Relaxed structures from a DFT study of interstitial O at the (103)[010] symmetric tilt grain boundary in C11b MoSi2

They can include metastable forms and reference structures, such as a clean host or a free molecule. Learned potentials proposed many of the starting structures, and made any amorphous part.

A periodic cell (Mo60OSi120), relaxed in r2SCAN with the first 15 atoms held:
181
Lattice="8.0044 6.1925 0 -8.0044 6.1925 0 0 0 24.2458" pbc="T T T"
Si -2.401 2.335 0
Si 0.8 2.334 0
Mo -4.002 4.344 0
Mo -0.8 4.344 0
Mo 2.401 4.343 0
Mo 5.603 4.344 0
Si -5.603 6.363 0
Si -2.401 6.364 0
Si 0.8 6.364 0
Si 4.002 6.364 0
Si 7.204 6.364 0
Si -4.002 8.527 0
Si -0.8 8.527 0
Si 2.401 8.527 0
Mo 0.8 10.536 0
Mo -0.781 1.867 2.014
Si -2.393 3.924 2.015
Si 0.81 3.924 2.012
Si 4.012 3.924 2.012
Si -7.192 6.001 2.012
Si -3.992 6.002 2.012
Si -0.791 6.003 2.012
Si 2.412 6.005 2.011
Si 5.616 6.003 2.012
Mo -5.583 8.059 2.005
Mo -2.38 8.06 2.015
Mo 0.819 8.062 2.016
Mo 4.024 8.062 2.017
Si -0.789 10.116 2.015
Si 2.411 10.111 2.015
Si 0.804 1.446 4.009
Si -3.989 3.533 4.049
Si -0.793 3.536 4.036
Si 2.413 3.538 4.03
Mo -5.592 5.587 4.025
Mo -2.393 5.589 4.033
Mo 0.806 5.595 4.019
Mo 4.019 5.595 4.019
Mo 7.217 5.589 4.032
Si -3.984 7.639 4.009
Si -0.794 7.643 4.022
Si 2.412 7.645 4.018
Si 5.618 7.643 4.022
Si -2.386 9.728 4.036
Si 0.81 9.725 4.049
Mo 0.801 3.108 6.011
Si -3.984 5.157 6.048
Si -0.796 5.173 6.026
Si 2.411 5.189 6.019
Si 5.62 5.173 6.025
Si -5.592 7.208 5.991
Mo -3.982 9.3 6.012
Mo 2.412 9.323 6.044
Si 0.804 11.35 6.048
Si -0.792 1.058 6.079
Mo -2.381 3.116 6.056
Si -2.388 7.25 6.078
Si 0.803 7.267 6.052
Si 4.021 7.266 6.052
Mo -0.801 9.308 6.056
Si 2.41 2.489 7.885
Si 0.829 4.824 8.02
Si 3.994 4.825 8.018
Mo 2.412 6.934 8.002
Si -0.748 2.703 8.072
Si -5.594 4.762 8.1
Si -2.37 4.762 8.097
Mo -7.191 6.82 8.103
Mo -3.997 6.82 8.103
Mo -0.797 6.828 8.084
Mo 5.618 6.827 8.084
Si -2.435 8.896 8.073
Si 0.796 8.895 8.062
Si 4.026 8.896 8.062
Si -0.811 10.955 8.098
O 2.412 3.995 8.674
Si -2.4 2.269 10.108
Mo -3.967 4.339 10.11
Mo -0.752 4.325 10.104
Mo 5.58 4.325 10.111
Si 0.91 6.347 10.105
Si 3.906 6.346 10.107
Si -5.596 6.367 10.139
Si -2.368 6.378 10.11
Si 7.186 6.377 10.111
Si -0.786 8.462 10.108
Si 2.41 8.484 10.082
Mo 0.795 10.531 10.108
Si 0.781 2.235 10.199
Si -3.971 8.429 10.2
Mo 2.407 4.249 10.725
Si -2.412 3.857 12.145
Si -0.786 6.015 12.127
Si 5.589 6.014 12.133
Mo 0.796 8.062 12.141
Mo 4.008 8.062 12.14
Si -0.791 10.05 12.145
Si 2.402 10.068 12.14
Mo -0.832 1.816 12.154
Si -7.2 5.982 12.153
Si -4.005 5.982 12.154
Si 2.401 6.156 12.211
Mo -5.603 7.948 12.193
Mo -2.369 8.009 12.156
Si 0.615 3.808 12.255
Si 4.187 3.807 12.259
Mo 2.393 4.324 14.121
Si 0.783 2.229 14.181
Si -2.424 2.262 14.177
Mo -4.013 4.312 14.186
Mo -0.822 4.312 14.183
Si -5.61 6.35 14.176
Si -2.403 6.361 14.167
Si 0.779 6.378 14.171
Si 4.011 6.377 14.173
Si 7.191 6.361 14.168
Si -3.997 8.422 14.184
Si -0.792 8.454 14.178
Si 2.393 8.469 14.169
Mo -2.401 10.505 14.193
Mo 0.785 10.505 14.184
Si -0.816 2.655 16.206
Si 2.393 2.666 16.202
Si -5.612 4.742 16.182
Si -2.425 4.748 16.193
Si 0.796 4.731 16.167
Si 3.99 4.73 16.169
Mo -7.212 6.799 16.191
Mo -4.011 6.797 16.191
Mo -0.808 6.788 16.184
Mo 2.392 6.779 16.176
Mo 5.593 6.791 16.185
Si -2.403 8.847 16.208
Si 0.794 8.847 16.205
Si 3.991 8.847 16.205
Si -0.794 10.941 16.194
Si -0.812 1.032 18.193
Mo -2.412 3.084 18.206
Mo 0.79 3.086 18.199
Si -4.015 5.141 18.223
Si -0.808 5.139 18.218
Si 2.391 5.141 18.216
Si 5.591 5.139 18.218
Si -5.613 7.225 18.192
Si -2.41 7.224 18.193
Si 0.792 7.222 18.189
Si 3.99 7.222 18.189
Mo -4.011 9.279 18.201
Mo -0.808 9.277 18.206
Mo 2.392 9.276 18.205
Si 0.793 11.334 18.223
Si 0.79 1.431 20.23
Si -4.014 3.515 20.208
Si -0.812 3.516 20.206
Si 2.39 3.516 20.205
Mo -5.614 5.573 20.22
Mo -2.412 5.573 20.22
Mo 0.79 5.572 20.218
Mo 3.992 5.572 20.218
Mo 7.193 5.573 20.22
Si -4.013 7.623 20.23
Si -0.81 7.622 20.23
Si 2.391 7.622 20.229
Si 5.592 7.622 20.229
Si -2.412 9.708 20.207
Si 0.79 9.707 20.208
Mo -0.82 1.858 22.231
Mo 2.381 1.858 22.229
Si -2.411 3.913 22.233
Si 0.791 3.914 22.232
Si 3.992 3.914 22.232
Si -7.215 5.993 22.235
Si -4.013 5.993 22.235
Si -0.811 5.993 22.234
Si 2.39 5.993 22.234
Si 5.592 5.993 22.234
Mo 0.78 8.05 22.231
Mo 3.982 8.05 22.232
Mo -2.423 8.05 22.232
Si -0.81 10.106 22.233
Si 2.391 10.106 22.233

A periodic cell (Mo60OSi120), relaxed in r2SCAN with the first 15 atoms held:
181
Lattice="8.0044 6.1925 0 -8.0044 6.1925 0 0 0 24.2458" pbc="T T T"
Si -2.401 2.335 0
Si 0.8 2.334 0
Mo -4.002 4.344 0
Mo -0.8 4.344 0
Mo 2.401 4.343 0
Mo 5.603 4.344 0
Si -5.603 6.363 0
Si -2.401 6.364 0
Si 0.8 6.364 0
Si 4.002 6.364 0
Si 7.204 6.364 0
Si -4.002 8.527 0
Si -0.8 8.527 0
Si 2.401 8.527 0
Mo 0.8 10.536 0
Mo -0.777 1.857 2.015
Si -2.389 3.912 2.016
Si 0.813 3.913 2.014
Si 4.015 3.912 2.015
Si -7.19 5.992 2.013
Si -3.988 5.991 2.013
Si -0.787 5.992 2.013
Si 2.415 5.992 2.013
Si 5.617 5.992 2.013
Mo -5.579 8.049 2.014
Mo -2.377 8.049 2.015
Mo 0.825 8.049 2.015
Mo 4.026 8.049 2.016
Si -0.788 10.105 2.015
Si 2.414 10.105 2.016
Si 0.815 1.428 4.018
Si -3.987 3.515 4.045
Si -0.786 3.514 4.042
Si 2.415 3.512 4.041
Mo -5.589 5.57 4.028
Mo -2.386 5.57 4.029
Mo 0.816 5.572 4.028
Mo 4.017 5.573 4.031
Si -3.988 7.618 4.017
Si -0.786 7.621 4.019
Si 2.416 7.622 4.02
Si 5.617 7.622 4.02
Si -2.385 9.705 4.041
Si 0.817 9.707 4.043
Mo -0.787 11.764 4.029
Mo -2.386 3.084 6.049
Mo 0.811 3.084 6.043
Si -3.987 5.142 6.035
Si -0.784 5.14 6.034
Si 2.411 5.141 6.027
Si 5.624 5.141 6.028
Mo -3.987 9.274 6.033
Mo -0.781 9.276 6.044
Mo 2.416 9.276 6.049
Si 0.815 11.332 6.034
Si -0.776 1.035 6.055
Si -5.591 7.218 6.063
Si -2.382 7.219 6.063
Si 0.808 7.228 6.056
Si 4.018 7.23 6.059
Si 2.399 2.636 8.049
Si 4.016 4.641 8.03
Si -2.369 8.829 8.049
Si -0.793 2.659 8.062
Si 0.806 4.735 8.073
Si -5.587 4.753 8.079
Si -2.386 4.754 8.079
Mo -7.201 6.788 8.066
Mo -3.987 6.795 8.056
Mo -0.773 6.789 8.067
Mo 2.42 6.797 8.08
Mo 5.616 6.796 8.079
Si 0.824 8.851 8.062
Si 4.018 8.878 8.053
Si -0.775 10.928 8.073
Si 4.019 6.207 9.819
Si 0.782 2.243 10.092
Si -2.405 2.316 10.111
Mo 2.374 4.245 10.055
Mo -0.775 4.328 10.091
Mo -3.976 4.374 10.07
Si -5.597 6.384 10.094
Si -2.379 6.385 10.094
Si 0.846 6.366 10.114
Si 7.189 6.366 10.112
Si -3.989 8.438 10.08
Si -0.754 8.435 10.093
Si 2.433 8.511 10.11
Mo -2.327 10.442 10.061
Mo 0.826 10.521 10.09
O 4.009 6.381 11.519
Mo -0.827 1.835 12.131
Si 0.775 3.835 12.114
Si 4 3.8 12.105
Si -2.398 3.929 12.141
Si 2.339 5.897 12.139
Si 5.671 5.891 12.144
Si -7.219 6.013 12.126
Si -4.001 6.029 12.127
Si -0.785 6.013 12.126
Mo -5.619 8.033 12.123
Mo -2.385 8.033 12.122
Mo 0.827 8.028 12.131
Si -0.772 10.028 12.111
Si 2.395 10.12 12.143
Mo 4.001 8.304 12.199
Mo 2.396 4.359 14.146
Si -4.015 8.478 14.148
Si -2.404 2.32 14.167
Si 0.789 2.294 14.15
Mo -4.027 4.389 14.21
Mo -0.808 4.352 14.162
Mo 5.561 4.361 14.155
Si -5.622 6.404 14.153
Si -2.41 6.404 14.153
Si 0.788 6.426 14.183
Si 7.188 6.427 14.185
Si -0.817 8.487 14.151
Si 2.379 8.513 14.168
Mo 0.759 10.545 14.16
Si 3.988 6.467 14.261
Mo 0.784 0.633 16.179
Si -0.811 2.696 16.197
Si 2.388 2.687 16.188
Si -5.621 4.78 16.175
Si -2.414 4.779 16.174
Si 0.79 4.776 16.172
Si 3.988 4.778 16.175
Mo -4.017 6.836 16.183
Mo -0.814 6.825 16.178
Mo 2.38 6.833 16.199
Mo 5.595 6.834 16.2
Si -2.417 8.879 16.189
Si 0.781 8.888 16.197
Si 3.987 8.899 16.203
Si -0.819 10.968 16.173
Si -0.81 1.063 18.194
Mo -2.411 3.116 18.205
Mo 0.791 3.113 18.199
Mo 3.987 3.118 18.195
Si -4.017 5.17 18.214
Si -0.814 5.169 18.214
Si 2.386 5.171 18.218
Si 5.588 5.171 18.218
Si -5.616 7.252 18.184
Si -2.419 7.252 18.183
Si 0.78 7.255 18.194
Si 3.987 7.257 18.196
Mo -0.819 9.306 18.199
Mo 2.382 9.308 18.205
Si 0.783 11.362 18.214
Si 0.788 1.45 20.227
Si -4.017 3.536 20.203
Si -0.814 3.536 20.204
Si 2.387 3.536 20.203
Mo -5.618 5.593 20.218
Mo -2.416 5.593 20.218
Mo 0.785 5.592 20.22
Mo 3.988 5.593 20.221
Mo 7.19 5.592 20.219
Si -4.017 7.643 20.225
Si -0.817 7.643 20.227
Si 2.386 7.643 20.229
Si 5.59 7.643 20.229
Si -2.417 9.729 20.203
Si 0.784 9.728 20.204
Mo -0.824 1.869 22.231
Mo 2.377 1.869 22.23
Si -2.414 3.924 22.231
Si 0.788 3.924 22.231
Si 3.99 3.924 22.232
Si -7.217 6.004 22.234
Si -4.016 6.004 22.233
Si -0.814 6.004 22.234
Si 2.387 6.004 22.234
Si 5.59 6.004 22.235
Mo -2.427 8.062 22.231
Mo 0.775 8.061 22.23
Mo 3.977 8.061 22.231
Si -0.813 10.116 22.231
Si 2.389 10.117 22.231

A slab (Mo60OSi120), relaxed in r2SCAN with the first 15 atoms held:
181
Lattice="8.0044 6.1925 0 -8.0044 6.1925 0 0 0 35.27" pbc="T T F"
Si -2.403 2.334 18.648
Si 0.799 2.334 18.648
Mo -4.004 4.343 18.646
Mo -0.802 4.343 18.646
Mo 2.4 4.343 18.646
Mo 5.601 4.343 18.646
Si -5.604 6.364 18.648
Si -2.403 6.364 18.648
Si 0.799 6.364 18.648
Si 4 6.364 18.648
Si 7.202 6.364 18.648
Si -4.004 8.526 18.648
Si -0.802 8.526 18.648
Si 2.4 8.526 18.648
Mo 0.799 10.535 18.646
O -1.866 5.015 5.418
Si -0.89 6.015 6.44
Si 2.353 10.051 6.442
Si -2.335 3.785 6.473
Si 0.816 3.897 6.548
Si 3.96 3.913 6.507
Si -7.147 6.01 6.526
Si 2.406 6.037 6.546
Si -0.771 10.057 6.509
Mo -0.762 1.809 6.62
Mo 2.356 1.875 6.63
Si 5.6 6.096 6.605
Si -4.088 6.183 6.645
Mo 0.797 7.992 6.594
Mo -2.426 8.086 6.629
Mo 3.996 8.056 6.609
Si -2.392 2.265 8.53
Mo -0.785 4.349 8.55
Mo -3.997 4.37 8.482
Mo 5.603 4.361 8.53
Si -2.369 6.402 8.498
Si 0.797 6.402 8.522
Si 3.994 6.42 8.539
Si 7.218 6.399 8.537
Si -4.006 8.471 8.525
Si -0.797 8.457 8.509
Si 2.396 8.473 8.504
Mo 0.807 10.542 8.534
Si 0.786 2.284 8.553
Mo 2.407 4.359 8.555
Si -5.636 6.428 8.565
Si -5.594 4.765 10.53
Si -2.408 4.77 10.524
Si 0.797 4.773 10.548
Si 4.007 4.772 10.549
Si -0.8 10.958 10.543
Mo 0.8 0.628 10.589
Si -0.804 2.691 10.573
Si 2.403 2.693 10.576
Mo -4.004 6.823 10.579
Mo -0.802 6.823 10.574
Mo 2.402 6.828 10.579
Mo 5.604 6.824 10.584
Si -2.399 8.879 10.564
Si 0.8 8.879 10.558
Si 4.002 8.883 10.557
Si -0.802 1.049 12.574
Mo -2.404 3.105 12.588
Mo 0.8 3.105 12.592
Mo 4.004 3.105 12.59
Si -4.001 5.161 12.59
Si -0.804 5.16 12.591
Si 2.402 5.162 12.594
Si 5.605 5.16 12.595
Si -5.599 7.238 12.57
Si -2.401 7.24 12.566
Si 0.8 7.24 12.567
Si 4.002 7.242 12.568
Mo -0.799 9.295 12.587
Mo 2.403 9.297 12.582
Si 0.802 11.351 12.593
Si 0.801 1.442 14.617
Si -4.003 3.527 14.588
Si -0.802 3.527 14.59
Si 2.402 3.527 14.59
Mo -5.603 5.584 14.612
Mo -2.402 5.584 14.612
Mo 0.8 5.584 14.612
Mo 4.002 5.585 14.612
Mo 7.205 5.584 14.613
Si -4.001 7.635 14.616
Si -0.8 7.634 14.615
Si 2.401 7.635 14.614
Si 5.602 7.636 14.616
Si -2.4 9.72 14.591
Si 0.802 9.719 14.588
Mo -0.799 1.863 16.63
Mo 2.403 1.863 16.63
Si -2.402 3.919 16.626
Si 0.8 3.919 16.626
Si 4.003 3.919 16.626
Si -7.203 5.997 16.628
Si -4.002 5.997 16.627
Si -0.8 5.997 16.627
Si 2.401 5.997 16.627
Si 5.603 5.997 16.628
Mo -2.4 8.055 16.63
Mo 0.802 8.055 16.629
Mo 4.003 8.056 16.629
Si -0.8 10.111 16.626
Si 2.401 10.111 16.626
Mo -0.805 1.863 20.662
Mo 2.396 1.863 20.661
Si -2.405 3.92 20.669
Si 0.797 3.92 20.669
Si 3.999 3.92 20.669
Si -7.207 5.998 20.669
Si -4.005 5.998 20.669
Si -0.804 5.998 20.669
Si 2.398 5.997 20.669
Si 5.6 5.998 20.669
Mo -2.406 8.055 20.662
Mo 0.795 8.055 20.662
Mo 3.997 8.055 20.661
Si -0.804 10.112 20.669
Si 2.398 10.113 20.669
Si 0.797 1.443 22.682
Si -4.006 3.525 22.705
Si -0.804 3.525 22.705
Si 2.398 3.525 22.705
Mo -5.607 5.585 22.684
Mo -2.405 5.585 22.684
Mo 0.797 5.585 22.684
Mo 3.999 5.585 22.684
Mo 7.2 5.585 22.684
Si -4.006 7.635 22.682
Si -0.804 7.635 22.682
Si 2.398 7.635 22.682
Si 5.6 7.635 22.682
Si -2.405 9.718 22.705
Si 0.797 9.718 22.705
Si -0.804 1.055 24.732
Mo -2.405 3.11 24.691
Mo 0.797 3.111 24.691
Mo 3.999 3.11 24.691
Si -4.006 5.169 24.706
Si -0.804 5.169 24.706
Si 2.398 5.169 24.706
Si 5.6 5.169 24.706
Si -5.607 7.248 24.732
Si -2.405 7.248 24.732
Si 0.797 7.248 24.732
Si 3.999 7.248 24.732
Mo -0.804 9.303 24.691
Mo 2.398 9.303 24.691
Si 0.797 11.361 24.706
Mo 0.796 0.643 26.742
Si -0.803 2.7 26.733
Si 2.398 2.7 26.733
Mo -4.007 6.835 26.742
Mo -0.805 6.835 26.742
Mo 2.397 6.835 26.742
Mo 5.599 6.835 26.742
Si -2.404 8.893 26.733
Si 0.798 8.893 26.733
Si 3.999 8.893 26.733
Si -5.605 4.75 26.759
Si -2.403 4.75 26.759
Si 0.798 4.75 26.759
Si 4 4.75 26.759
Si -0.803 10.943 26.759
Si -2.405 2.355 28.694
Si 0.797 2.355 28.694
Mo -4.002 4.315 28.66
Mo -0.8 4.315 28.66
Mo 2.402 4.315 28.66
Si -4.005 8.548 28.694
Si -0.804 8.548 28.694
Si 2.398 8.548 28.694
Mo -2.401 10.507 28.66
Mo 0.801 10.507 28.66
Si -5.606 6.347 28.776
Si -2.404 6.347 28.776
Si 0.798 6.347 28.776
Si 4 6.347 28.776
Si 7.201 6.347 28.776

A slab (Mo60OSi120), relaxed in r2SCAN with the first 15 atoms held:
181
Lattice="8.0044 6.1925 0 -8.0044 6.1925 0 0 0 35.27" pbc="T T F"
Si -2.403 2.334 18.648
Si 0.799 2.334 18.648
Mo -4.004 4.343 18.646
Mo -0.802 4.343 18.646
Mo 2.4 4.343 18.646
Mo 5.601 4.343 18.646
Si -5.604 6.364 18.648
Si -2.403 6.364 18.648
Si 0.799 6.364 18.648
Si 4 6.364 18.648
Si 7.202 6.364 18.648
Si -4.004 8.526 18.648
Si -0.802 8.526 18.648
Si 2.4 8.526 18.648
Mo 0.799 10.535 18.646
Si -2.4 3.866 6.497
Si 0.802 3.866 6.497
Si 4.003 3.866 6.497
Si -0.798 10.059 6.497
Si 2.403 10.059 6.497
Mo -0.796 1.834 6.613
Si -7.204 6.067 6.579
Si -4.001 6.067 6.579
Si -0.8 6.068 6.579
Si 2.402 6.067 6.578
Si 5.604 6.068 6.579
Mo -5.598 8.026 6.613
Mo -2.397 8.026 6.613
Mo 0.805 8.026 6.613
Mo 4.007 8.026 6.613
Si -2.399 2.27 8.514
Si 0.802 2.27 8.514
Mo -4.002 4.355 8.53
Mo -0.801 4.355 8.53
Mo 2.401 4.355 8.53
Mo 5.603 4.355 8.53
Si -5.602 6.412 8.541
Si -2.4 6.412 8.541
Si 0.802 6.412 8.541
Si 4.003 6.412 8.541
Si 7.205 6.412 8.541
Si -4 8.462 8.514
Si -0.798 8.462 8.514
Si 2.403 8.462 8.514
Mo 0.8 10.547 8.53
Si -5.602 4.767 10.541
Si -2.4 4.767 10.541
Si 0.801 4.767 10.541
Si 4.003 4.767 10.541
Si -0.8 10.959 10.541
Mo 0.801 0.63 10.582
Si -0.8 2.688 10.564
Si 2.402 2.688 10.564
Mo -4.002 6.823 10.582
Mo -0.8 6.823 10.582
Mo 2.402 6.823 10.582
Mo 5.604 6.823 10.582
Si -2.401 8.881 10.564
Si 0.801 8.88 10.564
Si 4.003 8.88 10.564
Si -0.8 1.047 12.569
Mo -2.401 3.104 12.588
Mo 0.801 3.104 12.588
Mo 4.003 3.103 12.588
Si -4.002 5.16 12.593
Si -0.8 5.16 12.593
Si 2.402 5.16 12.593
Si 5.604 5.16 12.593
Si -5.602 7.239 12.569
Si -2.401 7.239 12.569
Si 0.801 7.239 12.569
Si 4.003 7.239 12.569
Mo -0.8 9.296 12.588
Mo 2.402 9.296 12.588
Si 0.801 11.352 12.593
Si 0.801 1.442 14.616
Si -4.002 3.527 14.589
Si -0.8 3.527 14.589
Si 2.402 3.527 14.589
Mo -5.603 5.583 14.613
Mo -2.401 5.583 14.613
Mo 0.801 5.583 14.613
Mo 4.003 5.583 14.613
Mo 7.204 5.583 14.613
Si -4.002 7.634 14.615
Si -0.8 7.634 14.616
Si 2.402 7.634 14.615
Si 5.603 7.634 14.615
Si -2.401 9.719 14.589
Si 0.801 9.719 14.589
Mo -0.799 1.863 16.63
Mo 2.403 1.863 16.63
Si -2.401 3.918 16.625
Si 0.8 3.918 16.625
Si 4.002 3.918 16.625
Si -7.204 5.997 16.627
Si -4.002 5.997 16.627
Si -0.8 5.996 16.627
Si 2.402 5.996 16.626
Si 5.603 5.996 16.627
Mo -2.4 8.055 16.63
Mo 0.802 8.055 16.63
Mo 4.004 8.055 16.63
Si -0.8 10.11 16.625
Si 2.401 10.111 16.625
Mo -0.805 1.863 20.664
Mo 2.396 1.862 20.663
Si -2.405 3.92 20.668
Si 0.797 3.92 20.667
Si 3.999 3.921 20.666
Si -7.206 5.998 20.666
Si -4.005 5.997 20.668
Si -0.805 5.998 20.666
Si 2.398 5.999 20.666
Si 5.6 5.999 20.666
Mo -2.406 8.055 20.663
Mo 0.795 8.055 20.664
Mo 3.997 8.056 20.666
Si -0.803 10.113 20.667
Si 2.398 10.112 20.668
Si 0.799 1.442 22.68
Si -4.006 3.523 22.709
Si -0.804 3.526 22.703
Si 2.398 3.525 22.698
Mo -5.607 5.582 22.687
Mo -2.404 5.582 22.687
Mo 0.796 5.585 22.684
Mo 3.999 5.586 22.684
Mo 7.201 5.585 22.684
Si -4.006 7.632 22.68
Si -0.806 7.634 22.68
Si 2.398 7.636 22.682
Si 5.6 7.636 22.682
Si -2.405 9.718 22.698
Si 0.797 9.718 22.704
Si -0.795 1.061 24.724
Mo -2.402 3.103 24.701
Mo 0.801 3.11 24.689
Mo 3.999 3.113 24.689
Si -4.006 5.163 24.707
Si -0.803 5.164 24.708
Si 2.393 5.171 24.693
Si 5.605 5.171 24.694
Si -5.605 7.242 24.73
Si -2.406 7.242 24.73
Si 3.999 7.249 24.733
Si 0.788 7.253 24.724
Mo -0.808 9.302 24.689
Mo 2.395 9.296 24.701
Si 0.796 11.356 24.708
Mo 0.796 0.633 26.739
Si -0.782 2.691 26.735
Si 2.404 2.692 26.722
Si 4 4.759 26.707
Mo -4.006 6.831 26.738
Mo -0.803 6.825 26.739
Si -2.41 8.883 26.723
Si 0.776 8.882 26.737
Si 3.998 8.919 26.735
Si -5.615 4.746 26.773
Si -2.396 4.746 26.773
Si 0.813 4.745 26.756
Mo 2.403 6.828 26.757
Mo 5.596 6.829 26.758
Si -0.818 10.937 26.756
Si -2.324 2.389 28.732
Si 0.858 2.35 28.717
Mo -4.005 4.337 28.666
Mo -0.76 4.301 28.659
Mo 2.47 4.332 28.651
Mo 5.53 4.33 28.652
Si 3.999 6.798 28.706
Si -4.008 8.46 28.687
Si -0.867 8.542 28.719
Si 2.318 8.579 28.735
Mo 0.754 10.492 28.659
Si 0.765 6.319 28.799
Si 7.237 6.318 28.799
Si -5.653 6.354 28.792
Si -2.358 6.355 28.793
O 4 5.462 29.691

A slab (Mo60OSi120), relaxed in r2SCAN with the first 15 atoms held:
181
Lattice="8.0044 6.1925 0 -8.0044 6.1925 0 0 0 35.27" pbc="T T F"
Si -2.403 2.334 18.648
Si 0.799 2.334 18.648
Mo -4.004 4.343 18.646
Mo -0.802 4.343 18.646
Mo 2.4 4.343 18.646
Mo 5.601 4.343 18.646
Si -5.604 6.364 18.648
Si -2.403 6.364 18.648
Si 0.799 6.364 18.648
Si 4 6.364 18.648
Si 7.202 6.364 18.648
Si -4.004 8.526 18.648
Si -0.802 8.526 18.648
Si 2.4 8.526 18.648
Mo 0.799 10.535 18.646
O -6.134 5.021 5.421
Si -2.357 3.859 6.443
Si -7.115 6.015 6.443
Si 0.772 3.864 6.51
Si 4.046 3.914 6.507
Si -0.853 6.011 6.529
Si 5.598 6.038 6.545
Si 2.34 9.98 6.474
Si -0.814 10.088 6.547
Mo -0.795 1.799 6.595
Mo 2.428 1.893 6.629
Si 2.406 6.097 6.608
Si -3.909 6.18 6.647
Mo 0.765 8.002 6.621
Mo -2.354 8.066 6.63
Mo 4.009 8.056 6.61
Si -2.395 2.281 8.504
Si 0.798 2.264 8.509
Mo -4.006 4.37 8.485
Mo -0.806 4.35 8.534
Mo 2.402 4.361 8.53
Si -5.633 6.401 8.498
Si 0.787 6.4 8.538
Si 4.012 6.42 8.54
Si 7.208 6.402 8.522
Si -3.998 8.471 8.525
Si 2.394 8.458 8.532
Mo 0.787 10.542 8.55
Mo 5.599 4.358 8.555
Si -2.366 6.428 8.568
Si -0.785 8.477 8.553
Si -5.596 4.771 10.525
Si -2.409 4.765 10.532
Si 0.801 4.765 10.543
Si 3.999 4.772 10.549
Si -0.796 10.966 10.548
Mo 0.803 0.63 10.575
Si -0.799 2.687 10.558
Si 2.4 2.687 10.564
Mo -4 6.823 10.579
Mo -0.799 6.82 10.59
Mo 2.402 6.824 10.584
Mo 5.604 6.827 10.579
Si -2.402 8.886 10.576
Si 0.805 8.884 10.574
Si 4.003 8.883 10.557
Si -0.798 1.048 12.567
Mo -2.402 3.104 12.583
Mo 0.8 3.103 12.587
Mo 4.002 3.105 12.59
Si -4.003 5.161 12.59
Si -0.801 5.158 12.594
Si 2.401 5.16 12.595
Si 5.603 5.162 12.594
Si -5.602 7.239 12.566
Si -2.404 7.238 12.571
Si 0.803 7.241 12.574
Si 4.004 7.241 12.568
Mo -0.799 9.297 12.592
Mo 2.405 9.297 12.588
Si 0.805 11.353 12.592
Si 0.801 1.442 14.615
Si -4 3.527 14.588
Si -0.801 3.527 14.588
Si 2.401 3.527 14.591
Mo -5.602 5.584 14.612
Mo -2.401 5.584 14.612
Mo 0.801 5.583 14.614
Mo 4.003 5.585 14.613
Mo 7.205 5.584 14.612
Si -4.002 7.635 14.616
Si -0.8 7.634 14.617
Si 2.403 7.636 14.616
Si 5.604 7.635 14.615
Si -2.4 9.72 14.591
Si 0.803 9.72 14.59
Mo -0.799 1.863 16.629
Mo 2.403 1.863 16.63
Si -2.401 3.919 16.626
Si 0.8 3.919 16.626
Si 4.003 3.919 16.626
Si -7.203 5.997 16.627
Si -4.002 5.997 16.627
Si -0.801 5.997 16.628
Si 2.402 5.997 16.628
Si 5.604 5.997 16.627
Mo -2.4 8.056 16.63
Mo 0.803 8.055 16.63
Mo 4.005 8.056 16.629
Si -0.8 10.111 16.626
Si 2.402 10.111 16.626
Mo -0.806 1.863 20.661
Mo 2.396 1.863 20.662
Si -2.405 3.92 20.669
Si 0.797 3.92 20.669
Si 3.999 3.92 20.669
Si -7.207 5.998 20.669
Si -4.006 5.998 20.669
Si -0.804 5.998 20.669
Si 2.398 5.998 20.669
Si 5.6 5.998 20.669
Mo -2.407 8.055 20.661
Mo 0.795 8.055 20.662
Mo 3.997 8.055 20.661
Si -0.804 10.113 20.669
Si 2.398 10.113 20.669
Si 0.797 1.443 22.682
Si -4.006 3.525 22.705
Si -0.804 3.525 22.705
Si 2.398 3.525 22.705
Mo -5.607 5.585 22.684
Mo -2.405 5.585 22.683
Mo 0.797 5.585 22.684
Mo 3.998 5.585 22.684
Mo 7.2 5.585 22.683
Si -4.006 7.635 22.682
Si -0.804 7.635 22.682
Si 2.398 7.635 22.682
Si 5.599 7.635 22.682
Si -2.405 9.718 22.705
Si 0.797 9.718 22.705
Si -0.804 1.055 24.732
Mo -2.405 3.11 24.691
Mo 0.797 3.11 24.691
Mo 3.998 3.11 24.691
Si -4.006 5.169 24.706
Si -0.804 5.169 24.706
Si 2.398 5.169 24.706
Si 5.599 5.169 24.706
Si -5.607 7.248 24.732
Si -2.405 7.248 24.732
Si 0.797 7.248 24.732
Si 3.999 7.248 24.732
Mo -0.804 9.303 24.691
Mo 2.397 9.303 24.691
Si 0.797 11.361 24.706
Mo 0.796 0.643 26.742
Si -0.804 2.7 26.732
Si 2.398 2.7 26.732
Mo -4.007 6.835 26.742
Mo -0.805 6.835 26.742
Mo 2.397 6.835 26.742
Mo 5.598 6.835 26.742
Si -2.404 8.893 26.732
Si 0.797 8.893 26.732
Si 3.999 8.893 26.732
Si -5.605 4.75 26.758
Si -2.404 4.75 26.758
Si 0.798 4.75 26.758
Si 4 4.75 26.758
Si -0.803 10.943 26.758
Si -2.405 2.355 28.694
Si 0.797 2.355 28.694
Mo -4.002 4.315 28.659
Mo -0.8 4.315 28.659
Mo 2.402 4.315 28.659
Si -4.006 8.548 28.694
Si -0.804 8.548 28.694
Si 2.398 8.548 28.694
Mo -2.401 10.507 28.659
Mo 0.801 10.507 28.659
Si -5.606 6.347 28.776
Si -2.404 6.347 28.776
Si 0.798 6.347 28.776
Si 3.999 6.347 28.776
Si 7.201 6.347 28.776
